Relaxed structures from a DFT study of these cases:
- an O vacancy with added 2 H near the interface of amorphous HfO2 on amorphous InGaZnO4
- an O vacancy near the interface of amorphous HfO2 on amorphous InGaZnO4

They can include metastable forms and reference structures, such as a clean host or a free molecule. Learned potentials proposed many of the starting structures, and made any amorphous part.

A periodic cell (Ga20H2Hf40In20O159Zn20, charge +2), relaxed in r2SCAN:
261
Lattice="11 0 0 0 11 0 0 0 26.3517" pbc="T T T"
O 7.932 1.08 0.045
O 6.043 8.458 0.127
In 1.703 9.368 0.25
O 4.412 5.716 0.423
O 5.163 0.19 0.499
Ga 0.858 4.362 0.704
O 3.419 8.314 0.681
O 10.349 5.609 0.812
In 9.608 2.144 0.883
Zn 5.178 2.13 1.004
O 0.19 7.982 1.213
O 7.648 9.831 1.536
Zn 6.912 7.521 1.603
O 7.135 5.465 1.733
In 4.811 9.651 1.811
Zn 7.23 0.692 1.947
In 9.688 9.566 1.911
In 1.914 1.062 1.953
O 0.731 2.838 1.978
O 1.794 5.415 1.965
O 0.792 10.291 1.964
Ga 8.987 5.543 2.112
In 3.637 6.614 2.111
O 3.62 2.261 2.225
O 6.577 2.528 2.34
O 8.696 7.462 2.356
O 9.266 0.919 2.642
O 9.224 3.715 2.57
Ga 0.679 6.823 2.58
O 5.269 7.832 2.815
Zn 2.912 3.894 2.92
Zn 6.117 4.298 3.009
O 3.258 10.493 2.991
O 5.845 0.002 3.3
O 2.098 7.778 3.263
O 4.428 5.049 3.537
O 10.382 5.979 3.629
Ga 1.683 9.609 3.648
Zn 4.298 1.139 3.733
Zn 8.143 2.502 3.729
In 0.028 3.895 3.746
O 10.233 9.324 4.002
O 1.321 0.601 4.206
In 10.245 0.479 4.538
In 8.963 7.598 4.504
O 1.867 4.156 4.555
Ga 6.886 10.528 4.696
In 5.617 7.476 4.797
O 6.888 3.39 4.931
O 7.27 6.186 4.947
O 7.26 8.807 4.927
O 8.228 0.755 5.18
O 10.227 2.683 5.197
O 3.881 2.252 5.317
O 1.736 9.128 5.539
In 3.557 4.396 5.687
O 3.909 6.49 5.842
Zn 5.647 2.294 6.007
O 5.944 0.261 6.11
Ga 7.12 4.783 6.099
In 2.069 0.645 6.195
Ga 2.852 7.934 6.308
O 9.849 7.428 6.411
O 4.582 8.735 6.384
Zn 10.988 8.97 6.532
O 10.925 10.921 6.483
Ga 4.403 10.539 6.797
Ga 10.701 3.085 6.924
Ga 7.86 0.979 7.005
O 5.477 4.669 6.988
O 8.368 4.766 7.437
O 0.104 4.806 7.49
Ga 9.699 6.032 7.549
Zn 5.205 6.858 7.497
O 1.056 1.974 7.628
O 6.576 2.13 7.729
O 9.294 2.131 7.774
O 2.984 4.26 7.766
O 2.085 7.592 7.972
O 8.388 10.615 8.097
Zn 1.709 5.638 8.326
O 6.894 7.298 8.37
In 10.482 0.402 8.489
O 5.3 10.305 8.501
O 0.053 9.296 8.582
Ga 4.724 4.287 8.751
Zn 2.25 2.755 8.905
In 7.906 3.266 8.974
In 7.246 9.21 8.986
H 4.677 9.788 9.042
O 4.511 6.145 9.147
Zn 5.516 1.189 9.316
O 9.856 6.595 9.336
Ga 1.814 8.954 9.379
O 4.166 2.614 9.462
O 1.901 10.836 9.712
O 6.319 4.395 9.914
Ga 10.287 8.314 9.939
H 2.831 0.029 9.962
O 3.487 8.585 10.18
O 2.077 5.513 10.28
O 10.117 0.933 10.443
O 7.064 1.709 10.358
In 6.4 6.536 10.359
Ga 3.383 6.749 10.514
O 8.865 9.209 10.63
O 4.449 0.269 10.826
O 1.642 2.568 10.818
O 8.895 3.827 10.751
Ga 9.549 5.556 10.85
O 0.894 8.073 10.803
O 6.244 8.755 10.777
In 8.35 0.423 11.36
Ga 4.673 9.518 11.354
Zn 0.77 0.711 11.458
In 3.61 1.979 11.57
O 8.132 6.454 11.591
Zn 6.885 3.276 11.672
Ga 1.694 4.299 11.674
O 4.737 6.635 11.782
O 10.933 5.038 11.915
O 3.56 3.974 12.095
O 0.49 10.067 12.545
In 9.783 3.136 12.599
In 8.506 8.421 12.621
Ga 0.988 8.324 12.752
O 7.975 2.016 12.887
Ga 4.604 5.213 12.885
O 7.703 10.386 13.025
O 6.253 4.395 13.138
O 4.28 9.325 13.086
O 10.957 1.593 13.171
O 2.789 1.095 13.28
O 1.992 6.818 13.287
O 10.359 7.508 13.265
O 1.304 3.963 13.583
Zn 7.72 5.706 13.732
O 7.25 7.537 13.919
O 9.405 4.615 14.005
Zn 5.703 8.488 13.983
Zn 10.546 10.753 13.997
Hf 0.256 5.76 14.092
Zn 3.165 10.388 14.231
Hf 1.561 2.172 14.488
Hf 7.432 0.899 14.631
O 4.324 5.599 14.667
O 1.837 8.9 14.779
O 5.685 2.23 15.103
Hf 3.03 7.265 15.228
O 9.087 10.893 15.242
O 0.756 0.359 15.533
Hf 5.618 4.213 15.451
O 4.757 8.263 15.63
O 8.495 2.336 15.689
O 7.334 5.101 15.66
O 1.681 5.781 15.71
O 6.121 10.776 15.758
O 2.982 2.704 15.865
O 0.171 2.816 15.901
O 10.237 5.998 15.882
O 3.297 10.814 16.113
Hf 9.204 4.267 16.192
Hf 10.042 1.184 16.533
Hf 4.575 1.236 16.577
Hf 1.317 9.723 16.745
O 7.582 7.811 16.942
O 10.832 8.232 17.125
Hf 6.047 9.102 17.069
O 2.438 7.845 17.151
O 5.386 4.321 17.38
Hf 0.648 6.4 17.409
Hf 1.8 3.316 17.519
O 10.918 4.324 17.655
O 10.398 10.581 17.752
O 8.34 4.603 17.966
O 5.931 1.511 18.058
O 5.216 7.499 18.124
Hf 9.057 8.66 18.144
Hf 6.8 6.1 18.182
O 9.344 1.935 18.284
O 3.501 2.249 18.289
O 7.617 10.09 18.325
O 2.182 10.233 18.416
O 2.143 5.135 18.523
O 1.025 1.919 18.648
O 4.957 10.062 18.571
Hf 3.562 8.514 19.05
Hf 5.255 3.232 19.194
Hf 9.847 3.724 19.292
O 10.627 6.175 19.306
O 8.165 7.158 19.279
Hf 9.864 0.389 19.638
Hf 6.335 0.275 19.735
Hf 2.617 0.816 19.713
O 1.71 7.769 19.72
O 5.882 5.277 19.751
O 10.041 9.091 19.915
O 6.878 2.515 20.213
O 4.606 1.294 20.404
Hf 1.413 5.768 20.352
O 8.683 4.734 20.54
O 8.19 0.064 20.723
O 0.618 0.184 20.659
O 0.444 4.039 20.698
O 4.287 7.625 20.717
O 3.026 9.932 20.656
O 9.775 2.152 20.75
O 4.164 3.848 20.794
Hf 9.297 6.625 20.948
Hf 0.847 9.121 21.059
O 2.309 2.018 21.38
O 6.036 9.967 21.473
Hf 4.696 5.736 21.589
O 0.186 7.037 21.748
Hf 7.541 3.589 21.775
Hf 0.428 2.267 21.891
O 7.988 7.838 21.876
O 2.562 5.924 21.981
Hf 4.149 2.35 22.33
O 6.529 5.248 22.309
Hf 4.224 9.249 22.284
Hf 7.951 9.791 22.349
O 2.117 8.688 22.633
O 10.136 9.575 22.553
O 4.059 0.258 22.859
O 6.181 2.446 22.904
O 8.966 5.618 22.861
O 5.117 7.423 23.127
O 4.175 4.308 23.208
O 8.751 2.9 23.253
Hf 1.563 6.951 23.44
O 0.644 0.836 23.469
O 0.444 3.426 23.532
Hf 7.279 6.76 23.581
O 8.545 0.141 23.975
O 7.287 8.803 24.1
O 3.279 2.151 24.32
Hf 9.71 4.439 24.357
Hf 10.423 10.436 24.361
O 3.992 9.304 24.528
O 6.149 0.33 24.605
Hf 7.342 2.018 24.575
O 0.12 6.039 24.595
O 2.98 6.348 24.71
Hf 4.152 0.275 24.891
O 5.934 5.885 24.908
O 0.636 8.652 24.912
Hf 1.229 2.075 25.015
Hf 3.99 4.365 25.162
O 8.526 6.436 25.245
Hf 4.603 7.447 25.294
O 8.223 3.665 25.588
O 5.569 3.111 25.732
Hf 7.315 10.031 25.777
O 10.846 0.785 25.944
O 10.749 3.336 25.914
Hf 10.195 7.304 25.865
O 9.331 9.283 25.917
O 2.258 3.719 26.021
O 2.41 0.408 26.168
Zn 6.788 4.8 26.29

A periodic cell (Ga20H2Hf40In20O159Zn20, charge +2), relaxed in r2SCAN:
261
Lattice="11 0 0 0 11 0 0 0 26.3517" pbc="T T T"
O 7.874 1.18 0.099
O 6.005 8.451 0.114
In 1.645 9.47 0.232
O 5.22 0.13 0.41
O 4.381 5.65 0.409
O 3.373 8.396 0.556
Ga 0.761 4.37 0.677
O 10.273 5.586 0.805
Zn 5.155 2.069 0.894
In 9.627 2.057 0.953
O 0.149 7.974 1.229
Zn 6.888 7.399 1.471
O 7.613 9.845 1.529
O 7.086 5.329 1.75
In 4.931 9.63 1.793
In 1.916 1.115 1.938
O 0.651 2.834 1.941
O 1.752 5.442 1.935
In 3.491 6.744 1.88
In 9.647 9.493 1.926
O 0.784 10.309 1.984
O 3.577 2.373 2.113
Ga 8.946 5.462 2.142
Zn 7.278 0.633 2.162
O 8.598 7.362 2.376
O 6.254 2.24 2.501
O 9.168 3.639 2.634
Ga 0.635 6.854 2.627
O 5.206 7.714 2.671
O 3.329 10.63 2.714
O 9.27 0.848 2.767
Zn 3.023 4.037 2.818
Zn 6.303 4.052 3.07
O 2.098 7.801 3.238
Zn 4.563 1.279 3.54
O 5.872 10.766 3.489
O 10.394 5.918 3.64
Ga 1.947 9.69 3.564
O 4.654 4.95 3.715
In 0.083 3.845 3.754
Zn 8.448 2.299 3.994
O 10.137 9.131 3.97
O 1.338 0.539 4.233
In 5.726 6.804 4.417
O 1.971 4.173 4.466
In 8.931 7.468 4.571
In 10.3 0.141 4.668
O 7.492 5.752 4.832
Ga 6.756 10.161 4.943
O 7.007 3.026 5.013
O 7.033 8.385 5.035
O 10.241 2.511 5.123
O 8.244 0.315 5.326
O 3.937 2.065 5.277
O 2.563 9.444 5.326
In 3.66 4.312 5.633
O 4.281 6.611 5.917
In 2.321 0.526 6.147
Zn 5.64 2.015 6.097
Ga 7.189 4.474 6.125
Ga 3.027 7.957 6.236
O 9.727 7.371 6.514
O 0.093 10.5 6.55
O 5.978 10.867 6.494
Zn 0.214 8.608 6.841
Ga 10.704 2.871 6.871
O 5.48 4.342 6.868
Ga 7.837 0.681 7.117
O 1.596 7.262 7.096
O 0.02 4.602 7.39
O 4.234 8.662 7.52
Ga 4.437 10.521 7.548
O 1.078 1.783 7.561
O 2.963 4.221 7.64
O 8.278 4.731 7.582
Ga 9.701 5.906 7.555
Zn 5.369 7.023 7.588
O 9.337 1.92 7.719
O 6.686 2.016 7.738
Zn 1.636 5.601 8.05
O 8.504 10.385 8.222
In 10.527 0.233 8.473
Ga 4.725 4.125 8.612
O 6.885 7.335 8.746
Zn 2.127 2.834 8.784
H 3.795 8.48 8.813
O 0.546 9.34 8.936
In 8.096 3.115 9.036
O 4.603 5.946 9.089
O 4.064 2.482 9.312
O 10.089 6.553 9.302
O 5.312 10.478 9.288
H 2.701 0.385 9.415
Zn 5.719 1.411 9.403
In 7.286 9.223 9.366
O 3.465 8.368 9.813
O 6.296 4.055 9.855
O 1.947 5.592 10.024
Ga 10.581 8.191 10.053
Ga 1.966 9.341 10.193
O 2.536 0.096 10.331
O 7.431 1.594 10.323
In 6.443 6.069 10.378
Ga 3.408 6.591 10.37
O 10.272 0.726 10.455
O 9.28 3.775 10.613
O 1.49 2.735 10.674
O 9.095 8.951 10.725
Ga 9.64 5.55 10.799
O 1.095 8.056 11.155
Ga 5.083 10.405 11.267
In 8.497 0.217 11.437
In 3.407 2.138 11.427
O 6.765 9.671 11.355
Ga 1.571 4.434 11.521
O 8.143 6.288 11.56
Zn 0.76 0.833 11.68
O 5.194 1.217 11.65
O 4.764 6.678 11.71
O 3.463 4.211 11.791
Zn 6.522 2.725 11.858
O 10.996 5.318 11.962
O 4.085 9.537 12.523
In 9.609 3.124 12.597
In 8.556 8.353 12.738
O 0.582 10.139 12.693
Ga 4.525 5.208 12.837
O 7.922 1.9 12.977
O 6.135 4.305 13.022
O 2.605 1.123 13.081
Ga 0.982 8.399 13.076
O 10.838 1.67 13.268
Zn 5.326 8.249 13.254
O 8.535 10.388 13.337
O 1.345 3.963 13.465
O 1.995 6.792 13.469
O 10.367 7.521 13.454
Zn 7.615 5.654 13.582
O 6.98 7.482 13.651
O 9.369 4.649 13.959
Zn 3.154 10.396 14.045
Hf 0.271 5.7 14.105
Zn 10.408 10.802 14.076
Hf 1.577 2.218 14.439
O 4.255 5.555 14.613
Hf 7.632 0.939 14.832
O 1.837 8.904 14.801
O 4.664 8.278 15.138
O 5.816 2.275 15.16
Hf 2.979 7.168 15.282
Hf 5.578 4.229 15.43
O 7.273 5.177 15.543
O 0.832 0.42 15.556
O 3.087 2.759 15.749
O 9.176 10.986 15.68
O 8.659 2.449 15.751
O 0.313 2.958 15.848
O 1.675 5.621 15.842
O 6.207 10.844 15.761
O 10.223 6.075 15.859
O 3.488 10.787 15.915
Hf 9.12 4.402 16.174
Hf 4.591 1.298 16.517
Hf 10.265 1.358 16.733
Hf 5.757 9.068 16.681
Hf 1.255 9.763 16.735
O 7.469 8.155 16.887
O 2.353 7.886 17.133
O 10.759 8.315 17.121
Hf 1.82 3.487 17.376
O 5.358 4.375 17.351
Hf 0.558 6.457 17.43
O 10.832 4.372 17.632
O 4.997 7.44 17.802
O 8.234 4.759 17.919
O 10.529 10.668 17.915
O 5.866 1.532 18.058
Hf 9.003 8.87 18.111
O 3.455 2.369 18.229
Hf 6.682 6.207 18.177
O 1.01 1.955 18.346
O 2.329 10.332 18.267
O 9.302 2.066 18.361
O 2.073 5.232 18.532
O 5.109 9.956 18.474
O 7.956 10.502 18.62
Hf 3.511 8.564 18.975
Hf 5.197 3.282 19.154
O 8.058 7.309 19.177
Hf 9.777 3.896 19.309
O 10.552 6.189 19.288
Hf 2.511 0.918 19.62
Hf 6.279 0.299 19.742
Hf 9.594 0.512 19.683
O 5.783 5.401 19.707
O 1.626 7.857 19.674
O 9.937 8.935 19.981
O 6.818 2.612 20.18
O 4.52 1.344 20.335
Hf 1.351 5.842 20.358
O 8.571 4.907 20.506
O 0.474 0.259 20.575
O 4.232 7.681 20.619
O 2.938 10.015 20.578
O 0.412 4.085 20.662
O 9.643 2.317 20.79
O 4.114 3.905 20.752
Hf 9.225 6.821 20.869
O 8.049 0.266 20.983
Hf 0.752 9.2 21.021
O 2.224 2.072 21.323
O 5.94 9.977 21.43
Hf 4.651 5.795 21.561
O 0.129 7.076 21.739
Hf 7.548 3.623 21.75
Hf 0.345 2.321 21.88
O 7.877 7.907 21.877
O 2.519 6.01 21.967
Hf 4.132 9.31 22.203
Hf 4.094 2.411 22.27
O 6.48 5.278 22.274
Hf 7.835 9.852 22.425
O 2.028 8.761 22.591
O 10.03 9.612 22.562
O 3.991 0.324 22.8
O 8.92 5.663 22.849
O 6.138 2.524 22.87
O 5.025 7.457 23.046
O 4.107 4.363 23.161
O 8.73 2.908 23.256
Hf 1.498 7.019 23.427
O 0.556 0.871 23.451
O 0.405 3.469 23.516
Hf 7.247 6.774 23.551
O 8.492 0.146 24.074
O 7.164 8.831 24.133
O 3.222 2.217 24.273
Hf 9.646 4.484 24.347
O 3.972 9.364 24.428
Hf 10.371 10.443 24.367
O 6.113 0.398 24.532
Hf 7.295 2.097 24.565
O 0.083 6.071 24.597
O 2.934 6.407 24.702
Hf 4.122 0.328 24.821
O 5.87 5.946 24.864
O 0.594 8.677 24.912
Hf 1.17 2.096 24.991
Hf 3.896 4.383 25.109
O 8.476 6.507 25.238
Hf 4.57 7.526 25.178
O 8.091 3.794 25.496
O 5.492 3.127 25.682
Hf 7.254 10.114 25.788
O 10.638 3.3 25.899
Hf 10.151 7.32 25.874
O 9.285 9.292 25.939
O 10.849 0.75 25.97
O 2.153 3.771 25.969
O 2.405 0.476 26.115
Zn 6.641 4.835 26.273

A periodic cell (Ga20H2Hf40In20O159Zn20, charge +2), relaxed in r2SCAN:
261
Lattice="11 0 0 0 11 0 0 0 26.3517" pbc="T T T"
O 7.89 1.18 0.098
O 6.024 8.465 0.095
In 1.662 9.444 0.235
O 5.226 0.155 0.419
O 4.408 5.662 0.393
O 3.395 8.382 0.565
Ga 0.799 4.369 0.686
Zn 5.223 2.099 0.838
O 10.328 5.615 0.839
In 9.643 2.08 0.938
O 0.165 7.999 1.224
Zn 6.938 7.445 1.459
O 7.662 9.828 1.499
O 7.115 5.356 1.738
In 4.907 9.628 1.75
In 1.954 1.114 1.879
In 3.551 6.714 1.909
In 9.679 9.507 1.922
O 3.614 2.374 2.043
O 0.686 2.827 1.957
O 1.791 5.419 1.96
O 0.813 10.329 2.006
Zn 7.318 0.632 2.11
Ga 8.972 5.481 2.154
O 8.627 7.372 2.406
O 6.308 2.287 2.464
O 9.202 3.662 2.63
Ga 0.664 6.847 2.598
O 5.253 7.755 2.653
O 9.277 0.878 2.763
Zn 3.044 4.001 2.816
O 3.343 10.639 2.763
Zn 6.277 4.109 3.05
O 2.131 7.808 3.187
Zn 4.676 1.258 3.364
O 5.934 10.763 3.418
O 4.622 5.076 3.648
Ga 1.926 9.696 3.574
O 10.44 5.932 3.658
In 0.101 3.85 3.767
Zn 8.425 2.344 3.965
O 10.136 9.18 3.971
O 1.362 0.535 4.346
In 5.77 6.9 4.412
O 2.017 4.042 4.491
In 8.959 7.508 4.584
In 10.281 0.187 4.667
O 7.495 5.809 4.831
Ga 6.745 10.224 4.941
O 4.107 2.33 4.988
O 6.987 3.093 4.978
H 3.169 2.105 5.083
O 10.218 2.527 5.129
O 7.054 8.454 5.079
O 8.219 0.372 5.333
O 2.312 9.299 5.368
In 3.647 4.588 5.637
O 4.303 6.673 5.905
Zn 5.654 2.114 6.122
Ga 7.179 4.528 6.117
Ga 2.981 7.926 6.306
O 5.853 0.002 6.395
In 2.04 0.216 6.386
O 9.713 7.377 6.529
O 10.986 10.485 6.601
O 5.453 4.337 6.826
Ga 10.659 2.88 6.891
Zn 0.191 8.577 6.926
Ga 7.837 0.743 7.126
O 1.585 7.214 7.19
O 10.999 4.61 7.375
O 4.224 8.717 7.473
Ga 4.397 10.578 7.531
O 0.98 1.762 7.604
O 2.937 4.217 7.598
O 8.263 4.748 7.573
Ga 9.691 5.915 7.578
Zn 5.374 7.112 7.619
O 9.291 1.944 7.746
O 6.662 2.033 7.759
Zn 1.597 5.54 8.144
O 8.464 10.405 8.194
In 10.468 0.261 8.571
Ga 4.677 4.172 8.603
O 6.901 7.344 8.747
Zn 2.142 2.727 8.774
H 3.809 8.556 8.861
O 0.517 9.36 8.94
In 8.041 3.15 9.063
O 4.554 6.016 9.05
O 5.271 10.519 9.235
O 4.049 2.516 9.268
O 10.123 6.557 9.313
Zn 5.666 1.447 9.444
In 7.323 9.222 9.372
O 6.254 4.122 9.781
O 3.498 8.467 9.836
O 1.969 5.629 10.069
Ga 10.627 8.19 10.1
Ga 1.984 9.478 10.194
O 7.361 1.657 10.374
In 6.425 6.087 10.384
Ga 3.391 6.68 10.374
O 2.301 0.192 10.475
O 10.133 0.762 10.526
O 1.42 2.793 10.621
O 9.278 3.784 10.591
O 9.097 8.919 10.733
Ga 9.648 5.55 10.806
O 1.175 8.105 11.148
Ga 5.019 10.379 11.228
O 6.727 9.689 11.306
In 3.251 1.975 11.37
In 8.379 0.234 11.5
Ga 1.6 4.42 11.513
O 5.119 1.19 11.623
O 8.138 6.272 11.551
Zn 0.702 0.633 11.672
O 4.743 6.64 11.709
O 3.464 4.081 11.805
Zn 6.44 2.668 11.949
O 0.009 5.294 11.956
In 9.647 3.074 12.539
O 4.121 9.494 12.546
O 0.32 10.022 12.73
Ga 4.492 5.139 12.81
In 8.599 8.348 12.763
O 7.92 1.898 13.01
O 6.132 4.288 13.027
Ga 0.98 8.363 13.079
O 2.661 1.064 13.202
O 10.854 1.612 13.246
Zn 5.366 8.222 13.263
O 10.372 7.449 13.441
O 8.396 10.37 13.388
O 1.34 3.929 13.465
O 1.998 6.753 13.462
Zn 7.644 5.619 13.557
O 7.014 7.454 13.643
O 9.384 4.584 13.944
Hf 0.276 5.65 14.094
Zn 3.228 10.36 14.083
Zn 10.328 10.783 14.135
Hf 1.558 2.183 14.428
O 4.26 5.526 14.594
O 1.868 8.889 14.769
Hf 7.603 0.918 14.854
O 4.683 8.245 15.145
O 5.797 2.258 15.158
Hf 2.991 7.135 15.261
Hf 5.598 4.22 15.413
O 7.299 5.154 15.53
O 0.814 0.397 15.572
O 9.141 10.945 15.722
O 8.646 2.412 15.773
O 3.058 2.716 15.772
O 1.69 5.596 15.842
O 6.165 10.835 15.776
O 0.286 2.934 15.856
O 10.234 6.045 15.851
O 3.471 10.726 15.982
Hf 9.14 4.364 16.16
Hf 4.571 1.278 16.522
Hf 10.256 1.328 16.741
Hf 5.759 9.048 16.689
Hf 1.298 9.751 16.72
O 7.483 8.157 16.88
O 2.377 7.868 17.118
O 10.782 8.308 17.102
O 5.373 4.37 17.339
Hf 1.818 3.465 17.372
Hf 0.572 6.444 17.412
O 10.85 4.364 17.636
O 5.018 7.428 17.819
O 8.255 4.742 17.914
O 10.529 10.651 17.935
O 5.862 1.523 18.049
Hf 9.026 8.875 18.092
O 3.46 2.358 18.241
Hf 6.709 6.194 18.168
O 2.319 10.31 18.295
O 1.017 1.937 18.361
O 9.313 2.06 18.37
O 2.092 5.217 18.528
O 5.117 9.944 18.49
O 7.966 10.495 18.628
Hf 3.527 8.55 18.974
Hf 5.207 3.276 19.137
O 8.086 7.3 19.159
Hf 9.79 3.893 19.303
O 10.576 6.181 19.284
Hf 2.52 0.91 19.62
Hf 6.287 0.29 19.736
Hf 9.605 0.507 19.688
O 5.809 5.391 19.702
O 1.649 7.843 19.674
O 9.956 8.917 19.98
O 6.831 2.603 20.16
O 4.534 1.335 20.339
Hf 1.373 5.827 20.345
O 8.595 4.91 20.512
O 0.482 0.259 20.59
O 4.252 7.674 20.623
O 2.95 10.004 20.588
O 4.135 3.899 20.746
O 0.428 4.074 20.664
O 9.648 2.318 20.794
Hf 9.25 6.831 20.852
O 8.06 0.268 20.987
Hf 0.78 9.19 21.011
O 2.241 2.067 21.326
O 5.957 9.97 21.431
Hf 4.676 5.785 21.551
Hf 7.563 3.608 21.725
O 0.152 7.072 21.735
Hf 0.359 2.312 21.868
O 7.887 7.903 21.86
O 2.542 5.998 21.957
Hf 4.152 9.299 22.198
Hf 4.112 2.402 22.259
O 6.505 5.267 22.27
Hf 7.855 9.845 22.413
O 2.046 8.752 22.592
O 10.045 9.605 22.563
O 4.009 0.317 22.798
O 6.16 2.508 22.857
O 8.95 5.682 22.859
O 5.05 7.45 23.045
O 8.745 2.914 23.245
O 4.129 4.353 23.153
Hf 1.519 7.008 23.411
O 0.581 0.869 23.451
O 0.422 3.46 23.514
Hf 7.272 6.77 23.538
O 8.514 0.15 24.07
O 7.199 8.824 24.124
O 3.243 2.208 24.279
Hf 9.674 4.478 24.329
O 3.99 9.355 24.43
Hf 10.397 10.441 24.357
O 6.132 0.393 24.537
Hf 7.315 2.095 24.548
O 0.107 6.064 24.597
O 2.956 6.396 24.69
Hf 4.139 0.318 24.811
O 5.898 5.943 24.853
O 0.62 8.673 24.907
Hf 1.19 2.104 24.981
Hf 3.924 4.387 25.099
Hf 4.59 7.513 25.173
O 8.492 6.5 25.256
O 8.141 3.775 25.504
O 5.543 3.148 25.64
Hf 7.292 10.105 25.768
O 10.675 3.322 25.907
Hf 10.175 7.317 25.864
O 9.317 9.291 25.915
O 10.868 0.766 25.971
O 2.186 3.767 25.972
O 2.421 0.448 26.114
Zn 6.706 4.858 26.252
